Relaxed structures from a DFT study of Sc substituting for Al at the asymmetric 35.4° grain boundary (1 -4 1)/(-11 -4 5) (Σ27) in L12 Al3Sc

They can include metastable forms and reference structures, such as a clean host or a free molecule. Learned potentials proposed many of the starting structures, and made any amorphous part.

A form of the boundary (Al275Sc113), relaxed in r2SCAN:
388
Lattice="13.5538 0 -0.0097 -6.1608 15.6828 0.0008 1.7397 -1.3885 32.5886" pbc="T T T"
Sc 6.777 0 0
Al 8.007 2.615 0.017
Sc 9.235 5.226 0.012
Al -3.08 7.841 0
Al -0.603 1.899 0.463
Al 0.633 4.502 0.454
Al 1.855 7.127 0.477
Al 3.075 9.736 0.5
Al 4.3 12.362 0.533
Al 5.534 14.961 0.506
Al 4.328 1.153 0.944
Sc 5.537 3.761 0.944
Al 6.776 6.377 0.972
Sc 8.001 8.995 0.968
Al -4.326 11.608 0.955
Sc -3.069 14.226 0.959
Al -0.613 8.279 1.435
Al 9.231 0.445 1.479
Al 10.464 3.052 1.46
Al -1.845 5.656 1.452
Al 0.623 10.888 1.456
Al 1.85 13.514 1.487
Sc 1.881 2.315 1.87
Al 3.092 4.935 1.895
Sc 4.325 7.556 1.933
Al 5.53 10.177 1.93
Al -5.532 15.389 1.923
Sc 6.752 12.782 1.98
Al 7.999 4.178 2.447
Al 9.245 6.813 2.43
Al -3.095 9.432 2.419
Al -1.846 12.029 2.389
Al -0.604 14.657 2.406
Al 6.777 1.609 2.456
Sc 11.731 0.886 2.853
Al -0.571 3.501 2.863
Sc 0.625 6.118 2.873
Al 1.861 8.725 2.923
Sc 3.069 11.352 2.935
Al 4.298 13.982 3.032
Al -4.32 13.185 3.329
Al 3.124 0.159 3.376
Al 4.325 2.73 3.407
Al 5.552 5.329 3.376
Al 6.764 8.013 3.404
Al 7.983 10.559 3.391
Al 9.232 2.039 3.847
Sc -0.63 9.859 3.822
Sc 10.494 4.647 3.886
Al -1.84 7.252 3.87
Sc 1.801 15.11 3.911
Al 0.593 12.446 3.957
Al 0.73 1.29 4.301
Al 1.91 3.943 4.268
Al 3.081 6.521 4.272
Al 4.385 9.228 4.378
Al 6.7 14.416 4.416
Al 5.493 11.766 4.452
Al 7.951 5.838 4.737
Sc -1.879 13.62 4.739
Al 5.516 0.565 4.778
Al -3.095 10.982 4.813
Sc 9.222 8.391 4.854
Sc 6.782 3.156 5.015
Al 11.914 2.449 5.114
Al 0.604 7.719 5.323
Al -0.603 5.141 5.368
Al 1.792 10.319 5.369
Al 3.097 12.972 5.448
Al 4.23 4.341 5.628
Al -4.286 14.741 5.602
Sc 8 12.138 5.683
Sc 10.356 0.178 5.785
Sc 5.475 6.933 5.76
Sc 3.191 1.644 5.997
Al 6.851 9.491 6.13
Al -1.769 8.723 6.284
Al 0.547 13.905 6.257
Al 9.054 4.11 6.436
Al 10.641 6.281 6.356
Al 3.105 8.223 6.437
Al 0.693 3.081 6.453
Sc 13.312 0.315 6.85
Sc 1.967 5.696 6.787
Sc -1.063 11.455 6.827
Al 5.56 13.448 6.773
Sc 4.306 10.765 7.114
Sc 7.913 6.857 7.538
Sc 6.281 0.671 7.593
Sc 11.582 3.526 7.579
Al 1.635 11.758 7.588
Al -2.085 14.559 7.553
Al 8.904 1.803 7.673
Sc 9.41 9.996 7.937
Al 5.139 5.115 8.005
Sc 0.994 8.935 7.95
Sc -4.601 13.411 8.148
Sc 2.759 14.463 8.091
Al 2.766 3.553 8.327
Al 6.862 11.529 8.265
Al 11.189 0.759 8.624
Sc -1.206 7.012 8.633
Al 0.297 2.29 8.774
Al 0.086 13.581 8.876
Sc 7.636 3.997 9.028
Al 10.059 5.489 8.99
Sc 3.95 7.58 9.068
Al 6.593 8.957 9.101
Al 5.119 2.611 9.244
Al -2.298 12.125 9.198
Sc 2.732 0.956 9.376
Al 1.402 5.982 9.636
Al 13.801 -0.38 9.692
Sc 5.311 13.707 9.683
Al 2.861 12.176 9.891
Al 10.1 2.907 10.038
Al -0.953 4.467 9.992
Al 7.668 1.355 10.105
Al -2.187 9.314 10.12
Sc 0.208 10.949 10.064
Al 5.198 -0.031 10.328
Al 6.402 6.306 10.311
Sc 8.954 7.764 10.361
Al 5.202 10.938 10.54
Al -3.453 14.124 10.614
Sc 3.933 4.795 10.677
Al 7.713 12.591 10.66
Al 2.682 9.601 10.847
Al 1.498 3.293 10.914
Al 10.064 0.207 11.047
Al 0.255 8.162 10.989
Sc 12.52 1.771 11.099
Al 11.358 6.628 11.319
Sc 1.472 14.424 11.305
Al 8.842 5.09 11.476
Al -1.004 13.008 11.534
Al 6.403 3.616 11.608
Al 7.653 9.956 11.666
Sc -3.44 11.447 11.676
Al 3.93 2.123 11.797
Sc 5.196 8.434 11.892
Al 1.484 0.639 12.004
Al 2.698 7.014 11.97
Al 6.406 14.761 12.125
Al 3.96 13.292 12.244
Sc 0.261 5.497 12.318
Al 1.499 11.778 12.423
Al 11.326 3.968 12.463
Sc 8.865 2.428 12.592
Al -0.994 10.287 12.585
Al 6.412 0.955 12.743
Al 10.105 8.797 12.752
Al 7.63 7.28 12.866
Sc 3.95 -0.517 12.955
Al 5.181 5.801 13.047
Al -4.68 13.63 13.107
Sc 6.393 12.093 13.179
Al 2.72 4.326 13.253
Al 3.929 10.6 13.332
Al 0.247 2.804 13.441
Sc 1.454 9.125 13.546
Al 11.313 1.274 13.584
Al 8.863 -0.227 13.706
Al -0.999 7.641 13.718
Sc 10.085 6.134 13.877
Al 0.251 13.984 13.902
Al 7.633 4.625 14.047
Al -2.217 12.479 14.065
Sc 5.173 3.14 14.211
Al 8.861 10.966 14.2
Al 6.405 9.458 14.319
Al 2.712 1.646 14.392
Sc 13.794 0.128 14.538
Al 3.932 7.97 14.492
Al 1.482 6.486 14.687
Al 5.173 14.285 14.681
Sc 2.714 12.794 14.821
Al -0.993 4.979 14.864
Al 10.09 3.467 15.018
Al 0.246 11.307 15.011
Al 7.63 1.971 15.176
Sc -2.22 9.807 15.161
Al 5.179 0.481 15.348
Al 8.863 8.302 15.314
Sc 6.402 6.807 15.48
Al -3.456 14.651 15.502
Al 7.628 13.133 15.639
Al 3.949 5.314 15.667
Sc 1.482 3.822 15.832
Al 5.165 11.617 15.781
Al 12.567 2.304 15.985
Al 2.711 10.137 15.956
Sc 10.098 0.795 16.125
Al 0.244 8.646 16.138
Al 11.332 7.143 16.285
Al 1.474 14.985 16.296
Al 8.865 5.64 16.452
Sc -0.988 13.492 16.465
Al 6.398 4.15 16.634
Al -3.457 11.983 16.604
Al 3.944 2.67 16.808
Sc 7.627 10.465 16.758
Al 5.16 8.972 16.923
Al 1.482 1.154 16.95
Al 12.566 -0.364 17.088
Sc 2.708 7.479 17.109
Al 3.931 13.805 17.241
Al 0.247 5.984 17.275
Sc 11.33 4.48 17.429
Al 1.479 12.315 17.413
Al 8.863 2.98 17.579
Al -0.98 10.819 17.571
Al 10.102 9.308 17.726
Sc 6.395 1.493 17.768
Al 3.937 0.002 17.908
Al 7.627 7.8 17.902
Al 5.177 6.317 18.098
Sc -4.684 14.159 18.051
Al 6.398 12.64 18.197
Al 2.705 4.829 18.27
Al 0.248 3.321 18.39
Sc 3.937 11.147 18.379
Al 11.327 1.807 18.524
Al 1.477 9.662 18.543
Al 8.859 0.303 18.688
Sc -0.975 8.152 18.712
Al 10.108 6.646 18.871
Al 0.246 14.514 18.883
Sc 7.655 5.162 19.044
Al -2.203 13.013 19.005
Al 8.863 11.482 19.148
Al 5.181 3.687 19.257
Al 6.39 9.96 19.336
Sc 2.717 2.194 19.41
Al 13.79 0.657 19.482
Al 3.928 8.486 19.543
Sc 5.159 14.804 19.634
Al 1.48 7.006 19.723
Al -0.995 5.49 19.838
Al 2.697 13.332 19.847
Al 10.103 3.999 20.004
Sc 0.245 11.859 19.997
Al -2.216 10.319 20.127
Al 7.61 2.508 20.166
Al 5.15 0.995 20.346
Sc 8.849 8.79 20.271
Al 2.704 -0.474 20.465
Al 6.412 7.273 20.62
Al 7.626 13.648 20.585
Sc 3.913 5.852 20.698
Al 5.179 12.164 20.792
Sc 12.549 2.839 20.913
Al 1.456 4.331 20.924
Al 2.706 10.671 20.981
Al 10.113 1.278 21.056
Al 0.268 9.197 21.113
Sc 7.638 -0.138 21.285
Al 11.306 7.659 21.261
Sc -3.41 12.515 21.491
Al -0.955 14.08 21.542
Al 8.854 6.124 21.6
Al 6.428 4.685 21.742
Al 7.611 10.994 21.675
Al 1.396 1.696 21.929
Sc 5.177 9.491 21.913
Al 12.563 0.162 21.976
Al 3.907 3.348 22.049
Sc 0.155 6.523 22.228
Al 2.708 7.98 22.279
Al 3.911 14.318 22.262
Sc 8.901 3.337 22.526
Al 11.297 4.973 22.469
Al 1.442 12.932 22.484
Al 10.063 9.82 22.597
Al -0.991 11.38 22.552
Al 6.248 2.11 22.699
Sc 3.799 0.58 22.907
Al -4.691 14.667 22.897
Al 7.708 8.305 22.954
Sc 6.378 13.33 23.214
Al 3.99 11.676 23.345
Al 11.407 2.161 23.392
Al 2.516 5.329 23.488
Sc 5.16 6.707 23.521
Al -0.95 8.798 23.6
Sc 1.474 10.29 23.561
Al 9.023 0.705 23.713
Al 8.812 11.996 23.816
Sc 10.315 7.275 23.957
Al -2.08 13.528 23.965
Al 2.247 2.758 24.324
Al 6.343 10.734 24.263
Sc 13.71 0.875 24.441
Sc 6.35 -0.176 24.498
Sc 8.116 5.352 24.639
Al 3.97 9.171 24.584
Sc -0.3 4.291 24.653
Al 0.205 12.483 24.916
Al 11.194 -0.273 25.036
Al 7.475 2.529 25.001
Sc -2.472 10.761 25.011
Sc 2.829 13.616 24.996
Sc 1.197 7.43 25.051
Sc 4.803 3.521 25.475
Sc -4.202 13.971 25.74
Al 3.549 0.839 25.816
Sc 10.172 2.832 25.763
Sc 7.142 8.591 25.803
Al 8.416 11.206 26.137
Al 6.005 6.063 26.152
Al -1.532 8.006 26.233
Al 0.055 10.176 26.153
Al 8.563 0.381 26.333
Al 10.878 5.563 26.305
Al 2.258 4.796 26.459
Sc 5.918 12.643 26.592
Sc 3.634 7.354 26.83
Sc -1.246 14.109 26.805
Sc 1.109 2.149 26.907
Al 13.395 -0.454 26.987
Al 4.88 9.946 26.962
Al 6.012 1.314 27.141
Al 7.317 3.967 27.22
Al 9.713 9.146 27.222
Al 8.505 6.567 27.266
Al -2.805 11.838 27.475
Sc 2.328 11.131 27.574
Sc -0.113 5.896 27.735
Al 12.205 3.305 27.776
Al 3.593 13.722 27.812
Sc 10.989 0.667 27.85
Al 1.158 8.448 27.852
Al 3.616 2.521 28.137
Al 2.409 -0.129 28.173
Al 4.724 5.058 28.211
Al 6.029 7.765 28.317
Al 7.199 10.343 28.321
Al 8.379 12.997 28.289
Al 8.517 1.841 28.632
Sc 7.308 -0.823 28.679
Al 10.95 7.035 28.719
Sc -1.385 9.64 28.704
Al -0.122 12.247 28.742
Sc 9.739 4.427 28.768
Al 1.126 3.727 29.198
Al 2.345 6.274 29.186
Al 3.558 8.958 29.213
Al 4.784 11.557 29.182
Al 5.986 14.128 29.214
Al 13.43 1.102 29.261
Al 4.811 0.305 29.557
Sc 6.041 2.934 29.654
Al 7.248 5.562 29.667
Sc 8.485 8.169 29.717
Al 9.68 10.785 29.726
Sc -2.622 13.401 29.736
Al 1.11 10.108 30.142
Al 2.332 12.677 30.133
Al 9.713 -0.371 30.183
Al 10.955 2.258 30.201
Al 12.204 4.855 30.17
Al -0.136 7.474 30.159
Sc 2.357 1.504 30.609
Al 14.642 -1.102 30.667
Al 3.58 4.109 30.66
Sc 4.785 6.73 30.656
Al 6.017 9.352 30.695
Sc 7.228 11.972 30.719
Al 7.26 0.773 31.102
Al 8.487 3.399 31.134
Al 10.954 8.631 31.138
Al -1.354 11.235 31.129
Al -0.122 13.842 31.11
Al 9.722 6.008 31.154
Sc 12.178 0.06 31.63
Al 13.435 2.679 31.635
Sc 1.108 5.292 31.622
Al 2.334 7.91 31.617
Sc 3.572 10.525 31.645
Al 4.781 13.133 31.646
Al 3.575 -0.674 32.083
Al 4.81 1.925 32.056
Al 6.035 4.55 32.089
Al 7.254 7.16 32.112
Al 8.477 9.785 32.135
Al 9.712 12.388 32.126
Sc -0.126 9.06 32.578
Al 1.102 11.672 32.572

A form of the boundary (Al275Sc113), relaxed in r2SCAN:
388
Lattice="13.5538 0 -0.0023 -6.1608 15.6828 0.0012 1.9014 -1.2884 32.578" pbc="T T T"
Sc 6.777 0 0
Al 8.003 2.612 0.027
Sc 9.232 5.226 0.013
Al -3.08 7.841 0
Al -0.622 1.895 0.489
Al 0.612 4.5 0.485
Al 1.849 7.124 0.481
Al 3.075 9.729 0.488
Al 4.31 12.344 0.501
Al 5.538 14.954 0.495
Al -4.307 11.615 0.937
Al 4.33 1.16 0.954
Sc 5.534 3.763 0.954
Al 6.778 6.383 0.982
Sc 8.011 9.006 0.956
Sc -3.06 14.237 0.952
Al -0.614 8.279 1.435
Al 0.625 10.894 1.444
Al 9.22 0.443 1.491
Al 10.457 3.049 1.48
Al -1.858 5.645 1.473
Al 1.85 13.519 1.491
Sc 1.865 2.313 1.888
Al 3.083 4.935 1.9
Sc 4.32 7.557 1.93
Al 5.537 10.173 1.907
Sc 6.779 12.762 1.93
Al -5.533 15.383 1.914
Al 7.998 4.191 2.448
Al 9.252 6.826 2.428
Al -3.082 9.442 2.413
Al -1.829 12.051 2.388
Al -0.58 14.673 2.426
Al 6.785 1.608 2.465
Sc 11.72 0.843 2.861
Al -0.605 3.485 2.914
Sc 0.616 6.118 2.878
Al 1.86 8.72 2.916
Sc 3.072 11.326 2.9
Al 4.314 13.917 2.937
Al -4.307 13.195 3.324
Al 3.109 0.167 3.388
Al 4.323 2.742 3.419
Al 5.533 5.338 3.374
Al 6.764 8.038 3.389
Al 7.999 10.572 3.373
Al 9.21 2.037 3.845
Sc -0.615 9.874 3.807
Al -1.842 7.269 3.869
Sc 10.455 4.631 3.953
Al 0.604 12.466 3.952
Sc 1.872 15.125 3.997
Al 0.681 1.276 4.311
Al 1.902 3.942 4.274
Al 3.072 6.521 4.278
Al 6.777 14.351 4.336
Al 4.382 9.223 4.367
Al 5.523 11.739 4.419
Al 7.926 5.914 4.685
Al 5.544 0.602 4.78
Sc 9.235 8.442 4.84
Al -3.068 11.007 4.808
Sc -1.881 13.653 4.756
Sc 6.798 3.245 5.025
Al 11.771 2.378 5.189
Al -0.602 5.15 5.331
Al 0.599 7.73 5.331
Al 4.412 15.388 5.316
Al 1.805 10.312 5.359
Al 3.112 12.861 5.376
Al -4.328 14.779 5.621
Al 4.211 4.349 5.662
Sc 5.474 6.942 5.745
Sc 8.032 12.129 5.682
Sc 3.173 1.646 5.989
Al 6.861 9.505 6.139
Al 0.566 13.925 6.249
Al -1.737 8.778 6.284
Al 0.644 3.038 6.391
Al 10.69 6.397 6.371
Al 3.111 8.214 6.433
Al 8.982 4.433 6.556
Al 5.591 13.361 6.741
Sc 13.084 0.307 6.8
Sc 9.302 1.748 6.808
Sc 1.919 5.692 6.79
Sc -1.019 11.489 6.816
Sc 4.329 10.753 7.138
Sc 6.316 0.731 7.553
Sc 11.699 3.721 7.571
Sc 7.895 6.956 7.559
Al 1.682 11.796 7.564
Al -2.008 14.58 7.581
Sc 2.984 14.493 7.827
Sc 9.471 10.014 7.933
Al 5.232 5.141 7.995
Sc 1.037 8.975 7.958
Sc -4.538 13.432 8.139
Al 2.873 3.568 8.296
Al 6.925 11.538 8.275
Sc -1.125 7.04 8.636
Al 0.38 2.31 8.738
Al 11.214 0.861 8.766
Al 0.23 13.651 8.878
Sc 7.725 3.994 9.014
Al 10.083 5.583 8.975
Sc 4.029 7.598 9.047
Al 6.653 9.018 9.163
Al -2.206 12.178 9.192
Al 5.231 2.648 9.277
Sc 2.835 1.004 9.384
Al 1.486 6.029 9.643
Al 13.866 -0.315 9.651
Sc 5.393 13.757 9.672
Al 8.016 1.263 9.813
Al 2.926 12.273 9.844
Al 10.213 3 9.999
Al -0.85 4.52 10.009
Al -2.097 9.362 10.109
Sc 0.291 10.999 10.061
Al 5.334 0.035 10.318
Al 6.48 6.347 10.318
Sc 9.029 7.833 10.375
Al 5.268 11.01 10.552
Al -3.36 14.175 10.594
Sc 4.012 4.832 10.667
Al 7.792 12.649 10.656
Al 2.77 9.66 10.817
Al 1.589 3.341 10.896
Al 0.339 8.212 10.987
Sc 12.634 1.843 11.12
Al 10.209 0.246 11.161
Al -2.115 6.686 11.329
Sc 1.587 14.483 11.312
Al 8.914 5.144 11.461
Al -0.905 13.069 11.518
Al 6.485 3.669 11.607
Al 7.733 10.016 11.675
Sc -3.353 11.5 11.662
Al 4.016 2.176 11.802
Sc 5.276 8.492 11.889
Al 1.577 0.687 11.998
Al 2.786 7.065 11.958
Al 6.515 14.813 12.119
Al 4.054 13.334 12.236
Sc 0.348 5.548 12.32
Al 1.59 11.837 12.41
Sc 8.947 2.473 12.544
Al 11.408 4.026 12.462
Al -0.905 10.343 12.578
Al 6.51 1.009 12.722
Al 10.191 8.853 12.752
Sc 4.046 -0.462 12.938
Al 7.71 7.332 12.866
Al 5.27 5.849 13.033
Al -4.588 13.684 13.099
Al 2.807 4.377 13.249
Sc 6.482 12.151 13.18
Al 4.018 10.655 13.328
Al 0.341 2.859 13.445
Sc 1.546 9.181 13.536
Al 11.399 1.332 13.587
Al 8.946 -0.168 13.715
Al -0.911 7.698 13.715
Sc 10.169 6.188 13.871
Al 0.342 14.035 13.893
Al 7.72 4.673 14.036
Al -2.124 12.536 14.053
Sc 5.262 3.192 14.208
Al 8.951 11.022 14.193
Al 6.493 9.513 14.313
Al 2.803 1.698 14.388
Sc 13.886 0.182 14.536
Al 4.02 8.023 14.484
Al 1.57 6.54 14.685
Al 5.26 14.343 14.674
Sc 2.803 12.847 14.816
Al -0.905 5.034 14.864
Al 10.176 3.518 15.004
Al 0.339 11.361 15.005
Al 7.722 2.026 15.163
Sc -2.13 9.864 15.155
Al 5.275 0.534 15.334
Al 8.952 8.355 15.31
Sc 6.488 6.861 15.474
Al -3.363 14.707 15.493
Al 7.715 13.189 15.634
Al 4.039 5.366 15.66
Sc 1.572 3.875 15.83
Al 5.253 11.674 15.778
Al 12.657 2.358 15.986
Al 2.8 10.192 15.952
Sc 10.187 0.849 16.125
Al 0.335 8.702 16.133
Al 7.725 -0.644 16.289
Al 11.421 7.197 16.287
Al 8.954 5.693 16.445
Sc -0.898 13.545 16.453
Al 6.489 4.203 16.627
Al -3.368 12.037 16.592
Sc 7.717 10.52 16.748
Al 4.036 2.72 16.8
Al 1.574 1.206 16.945
Al 5.25 9.029 16.918
Al 12.652 -0.312 17.085
Sc 2.8 7.534 17.104
Al 4.014 13.861 17.244
Al 0.337 6.04 17.269
Sc 11.419 4.531 17.423
Al 1.566 12.369 17.415
Al 8.95 3.034 17.573
Al -0.887 10.877 17.574
Al 10.193 9.36 17.715
Sc 6.486 1.547 17.762
Al 4.029 0.052 17.904
Al 7.719 7.855 17.894
Sc -4.597 14.213 18.042
Al 5.269 6.372 18.094
Al 6.486 12.697 18.19
Al 2.796 4.882 18.265
Al 0.338 3.373 18.386
Sc 4.027 11.202 18.37
Al 11.413 1.859 18.526
Al 1.569 9.722 18.542
Al 8.947 0.36 18.685
Sc -0.88 8.207 18.708
Al 10.2 6.697 18.863
Al 0.343 14.563 18.863
Sc 7.743 5.214 19.043
Al -2.11 13.063 18.992
Al 8.948 11.536 19.133
Al 5.271 3.74 19.25
Al 6.482 10.018 19.329
Sc 2.807 2.244 19.398
Al 13.877 0.71 19.479
Al 4.019 8.545 19.545
Sc 5.243 14.857 19.64
Al 1.579 7.063 19.712
Al -0.902 5.542 19.826
Al 2.779 13.386 19.856
Al 10.193 4.052 20
Sc 0.342 11.921 20.034
Al -2.119 10.369 20.117
Al 7.699 2.557 20.168
Al 5.235 1.061 20.342
Sc 8.941 8.847 20.258
Al 2.774 -0.418 20.459
Al 6.503 7.33 20.62
Al 7.712 13.708 20.58
Sc 4.013 5.903 20.689
Al 5.273 12.219 20.777
Sc 12.642 2.895 20.916
Al 1.556 4.379 20.904
Al 2.804 10.726 20.971
Al 10.194 1.325 21.06
Al 0.375 9.251 21.117
Al 11.404 7.709 21.249
Sc 7.702 -0.089 21.266
Al -0.92 14.149 21.417
Sc -3.345 12.552 21.458
Al 8.95 6.183 21.591
Al 7.7 11.054 21.682
Al 6.519 4.735 21.761
Al 1.497 1.746 21.923
Sc 5.277 9.562 21.911
Al 12.649 0.22 21.984
Al 4.021 3.385 22.026
Sc 0.26 6.561 22.204
Al 2.809 8.048 22.26
Al 3.955 14.36 22.261
Sc 8.998 3.396 22.517
Al 11.386 5.032 22.47
Al 10.139 9.875 22.57
Al -0.924 11.395 22.579
Al 6.363 2.122 22.734
Al 1.273 13.132 22.766
Sc 3.896 0.638 22.906
Al 7.803 8.366 22.935
Al -4.577 14.71 22.928
Sc 6.454 13.391 23.194
Al 4.058 11.747 23.302
Al 11.495 2.216 23.386
Al 2.636 5.377 23.415
Sc 5.26 6.797 23.532
Al -0.794 8.812 23.603
Sc 1.564 10.401 23.564
Al 9.059 0.744 23.701
Al 8.909 12.085 23.84
Al -1.925 13.534 23.812
Sc 10.414 7.354 23.943
Al 2.363 2.856 24.304
Al 6.416 10.827 24.283
Sc 13.827 0.963 24.44
Sc -0.183 4.381 24.645
Sc 8.251 5.42 24.62
Al 4.057 9.254 24.583
Sc 6.305 -0.098 24.751
Al 11.297 -0.185 24.997
Al 7.607 2.599 25.014
Sc 1.394 7.439 25.019
Sc -2.41 10.674 25.008
Sc 2.973 13.663 25.025
Sc 4.96 3.642 25.44
Al 3.698 1.034 25.837
Sc 10.308 2.906 25.763
Sc 7.37 8.703 25.788
Sc -0.013 12.647 25.771
Sc -3.795 14.088 25.778
Al 0.307 9.961 26.023
Al 6.178 6.181 26.145
Al -1.402 7.998 26.207
Al 8.645 11.356 26.187
Al 8.723 0.47 26.329
Al 11.026 5.617 26.294
Al 2.427 4.89 26.44
Sc 6.116 12.748 26.589
Sc 3.815 7.453 26.834
Sc 1.257 2.266 26.897
Al 5.078 10.046 26.916
Al 13.617 -0.384 26.958
Al 6.177 1.534 27.202
Al 7.484 4.083 27.219
Al 8.69 6.665 27.247
Al 9.891 9.245 27.247
Al 4.877 -0.993 27.262
Al -2.482 12.017 27.389
Sc 2.491 11.15 27.553
Sc 0.054 5.953 27.738
Sc 11.17 0.742 27.822
Al 12.357 3.388 27.77
Al 3.744 13.793 27.798
Al 1.363 8.481 27.893
Al 2.512 0.044 28.243
Al 3.766 2.656 28.159
Al 4.907 5.172 28.211
Al 6.217 7.874 28.3
Al 7.387 10.452 28.304
Al 8.608 13.118 28.267
Sc 7.417 -0.73 28.582
Al 8.685 1.929 28.626
Sc -1.167 9.764 28.626
Al 11.13 7.126 28.71
Al 0.079 12.357 28.733
Sc 9.904 4.521 28.772
Al 1.29 3.823 29.205
Al 2.525 6.357 29.189
Al 3.756 9.057 29.205
Al 4.966 11.653 29.159
Al 6.18 14.228 29.19
Al 13.596 1.2 29.254
Al 4.975 0.477 29.641
Sc 6.217 3.069 29.678
Al 7.429 5.675 29.663
Sc 8.673 8.277 29.7
Al 9.894 10.909 29.665
Sc -2.431 13.551 29.717
Al 0.037 7.569 30.15
Al 1.291 10.204 30.131
Al 2.504 12.787 30.113
Al 9.869 -0.278 30.153
Al 11.118 2.344 30.19
Al 12.371 4.953 30.165
Sc 2.51 1.633 30.649
Sc 4.969 6.838 30.649
Al 14.822 -0.988 30.664
Al 3.752 4.222 30.671
Al 6.206 9.46 30.678
Sc 7.424 12.082 30.691
Al 7.439 0.876 31.087
Al 8.664 3.501 31.135
Al 9.903 6.116 31.144
Al 11.147 8.75 31.105
Al -1.169 11.345 31.098
Al 0.069 13.952 31.087
Sc 12.349 0.158 31.626
Al 13.596 2.779 31.641
Sc 1.278 5.388 31.622
Al 2.511 8.012 31.596
Sc 3.755 10.632 31.624
Al 4.959 13.235 31.625
Al 3.751 -0.559 32.083
Al 4.979 2.051 32.078
Al 6.214 4.666 32.09
Al 7.44 7.271 32.097
Al 8.677 9.895 32.093
Al 9.911 12.5 32.089
Sc 0.057 9.169 32.565
Al 1.286 11.783 32.551
